Relaxed surfaces of LiMn5N6 (C2/m)

Miller indices refer to the conventional cell with roughly a = 5.1 Å, b = 8.8 Å, c = 5.1 Å, beta = 109.5°. A slab's termination, or an adsorbate's site, needn't be the most stable one. Unless it was free, the lattice is the bulk crystal's, which may come from another functional.

A (10-1) slab with H added as an adsorbate (1 H, 8 Li, 40 Mn and 48 N atoms, net moment 0.1 μB), relaxed in RPBE with the first 48 atoms held:
97
Lattice="5.855 0 0 -0.1803 17.5639 0 0 0 20.7075" pbc="T T F"
N 5.778 4.38 5.755
N 5.688 13.162 5.755
Mn 4.387 2.942 5.913
Mn 1.392 5.823 5.92
Li 4.3 8.768 5.852
Mn 4.297 11.724 5.913
Mn 1.301 14.605 5.92
Li 4.21 17.55 5.852
N 0.026 1.535 6.008
N 2.803 1.556 5.989
Mn 1.372 2.949 6.042
N 2.9 4.39 6.033
Mn 4.38 5.828 5.986
N 0.009 7.232 5.983
N 2.779 7.243 6.006
Mn 1.389 8.771 5.998
N -0.064 10.317 6.008
N 2.713 10.338 5.989
Mn 1.281 11.731 6.042
N 2.809 13.172 6.033
Mn 4.29 14.61 5.986
N -0.081 16.014 5.983
N 2.689 16.025 6.006
Mn 1.299 17.553 5.998
Mn 2.944 1.46 7.998
Mn 5.808 1.464 8.038
Li 5.794 4.393 8.041
Mn -0.069 7.315 8.006
Mn 2.813 7.295 8.035
N 1.37 8.766 7.966
Mn 2.853 10.242 7.998
Mn 5.718 10.246 8.038
Li 5.704 13.175 8.041
Mn -0.16 16.097 8.006
Mn 2.722 16.077 8.035
N 1.28 17.548 7.966
N 4.38 0.01 8.135
N 1.496 2.872 8.094
N 4.308 2.863 8.113
Mn 2.879 4.386 8.058
N 1.44 5.901 8.138
N 4.271 5.922 8.097
N 4.29 8.792 8.135
N 4.217 11.645 8.113
N 1.405 11.654 8.094
Mn 2.788 13.168 8.058
N 1.35 14.683 8.138
N 4.181 14.704 8.097
Li 1.471 0.003 10.055
Mn 4.39 0.009 10.147
N 2.949 1.52 10.104
N 5.777 1.514 10.112
N 2.89 4.379 10.074
N 2.907 7.254 10.107
N 5.737 7.277 10.066
Mn 4.304 8.789 10.145
N 2.878 10.307 10.092
N 5.689 10.3 10.107
N 2.806 13.169 10.072
Mn 4.291 14.648 10.145
N 2.814 16.039 10.123
N 5.658 16.064 10.081
Mn 1.438 2.925 10.167
Mn 4.319 2.944 10.182
N 5.802 4.403 10.233
Mn 1.391 5.862 10.193
Mn 4.365 5.879 10.169
Li 1.388 8.781 10.165
Mn 1.373 11.704 10.156
Mn 4.246 11.714 10.205
N -0.133 13.188 10.235
Mn 1.312 14.637 10.2
N 4.363 0 12.195
Mn -0.014 1.495 12.193
N 1.382 2.861 12.22
N 4.442 2.856 12.229
Mn 5.807 4.437 12.227
N 1.321 5.947 12.221
N 4.399 5.942 12.204
Mn 2.808 7.351 12.221
N 4.287 8.784 12.173
Mn -0.045 10.219 12.17
N 1.305 11.634 12.201
N 4.378 11.611 12.219
Mn -0.129 13.14 12.226
N 1.224 14.722 12.238
N 4.289 14.7 12.212
Mn 2.778 16.046 12.216
Mn 2.942 1.522 12.272
Li 2.877 4.434 12.343
Mn -0.065 7.357 12.284
Mn 2.796 10.225 12.291
Li 2.798 13.149 12.343
Mn 5.651 16.082 12.262
N 1.404 8.793 12.455
N 1.471 0.008 12.713
H 1.474 0.007 13.744

A (10-1) slab (8 Li, 40 Mn and 48 N atoms), relaxed in RPBE with the first 48 atoms held:
96
Lattice="5.855 0 0 -0.1803 17.5639 0 0 0 20.7075" pbc="T T F"
N 5.778 4.38 5.755
N 5.688 13.162 5.755
Mn 4.387 2.942 5.913
Mn 1.392 5.823 5.92
Li 4.3 8.768 5.852
Mn 4.297 11.724 5.913
Mn 1.301 14.605 5.92
Li 4.21 17.55 5.852
N 0.026 1.535 6.008
N 2.803 1.556 5.989
Mn 1.372 2.949 6.042
N 2.9 4.39 6.033
Mn 4.38 5.828 5.986
N 0.009 7.232 5.983
N 2.779 7.243 6.006
Mn 1.389 8.771 5.998
N -0.064 10.317 6.008
N 2.713 10.338 5.989
Mn 1.281 11.731 6.042
N 2.809 13.172 6.033
Mn 4.29 14.61 5.986
N -0.081 16.014 5.983
N 2.689 16.025 6.006
Mn 1.299 17.553 5.998
Mn 2.944 1.46 7.998
Mn 5.808 1.464 8.038
Li 5.794 4.393 8.041
Mn -0.069 7.315 8.006
Mn 2.813 7.295 8.035
N 1.37 8.766 7.966
Mn 2.853 10.242 7.998
Mn 5.718 10.246 8.038
Li 5.704 13.175 8.041
Mn -0.16 16.097 8.006
Mn 2.722 16.077 8.035
N 1.28 17.548 7.966
N 4.38 0.01 8.135
N 1.496 2.872 8.094
N 4.308 2.863 8.113
Mn 2.879 4.386 8.058
N 1.44 5.901 8.138
N 4.271 5.922 8.097
N 4.29 8.792 8.135
N 4.217 11.645 8.113
N 1.405 11.654 8.094
Mn 2.788 13.168 8.058
N 1.35 14.683 8.138
N 4.181 14.704 8.097
Mn 4.392 0.007 10.148
N 2.963 1.529 10.095
N 5.775 1.521 10.115
N 2.89 4.383 10.072
N 2.909 7.253 10.107
N 5.74 7.274 10.069
Mn 4.302 8.79 10.148
N 2.872 10.311 10.093
N 5.684 10.303 10.111
N 2.799 13.165 10.072
N 2.818 16.035 10.108
N 5.649 16.056 10.069
Li 1.476 0 10.166
Mn 1.462 2.93 10.167
Mn 4.326 2.935 10.21
N -0.044 4.408 10.24
Mn 1.396 5.86 10.199
Mn 4.369 5.879 10.171
Li 1.386 8.782 10.167
Mn 1.371 11.71 10.168
Mn 4.236 11.715 10.208
N -0.135 13.19 10.241
Mn 1.305 14.642 10.199
Mn 4.277 14.66 10.172
N 4.37 0.004 12.173
Mn 0.045 1.443 12.159
N 4.468 2.838 12.219
N 1.39 2.857 12.198
Mn 5.791 4.404 12.21
N 1.316 5.942 12.223
N 4.401 5.931 12.202
Mn 2.801 7.346 12.221
N 4.28 8.785 12.174
Mn -0.047 10.226 12.166
N 1.3 11.64 12.2
N 4.376 11.62 12.217
Mn 5.7 13.185 12.21
N 1.225 14.725 12.223
N 4.31 14.713 12.202
Mn 2.71 16.128 12.219
Mn 2.882 1.451 12.292
Mn -0.066 7.352 12.284
Mn 2.792 10.233 12.291
Mn -0.157 16.133 12.285
Li 2.881 4.408 12.353
Li 2.79 13.187 12.355
N 1.493 0.013 12.451
N 1.404 8.794 12.452
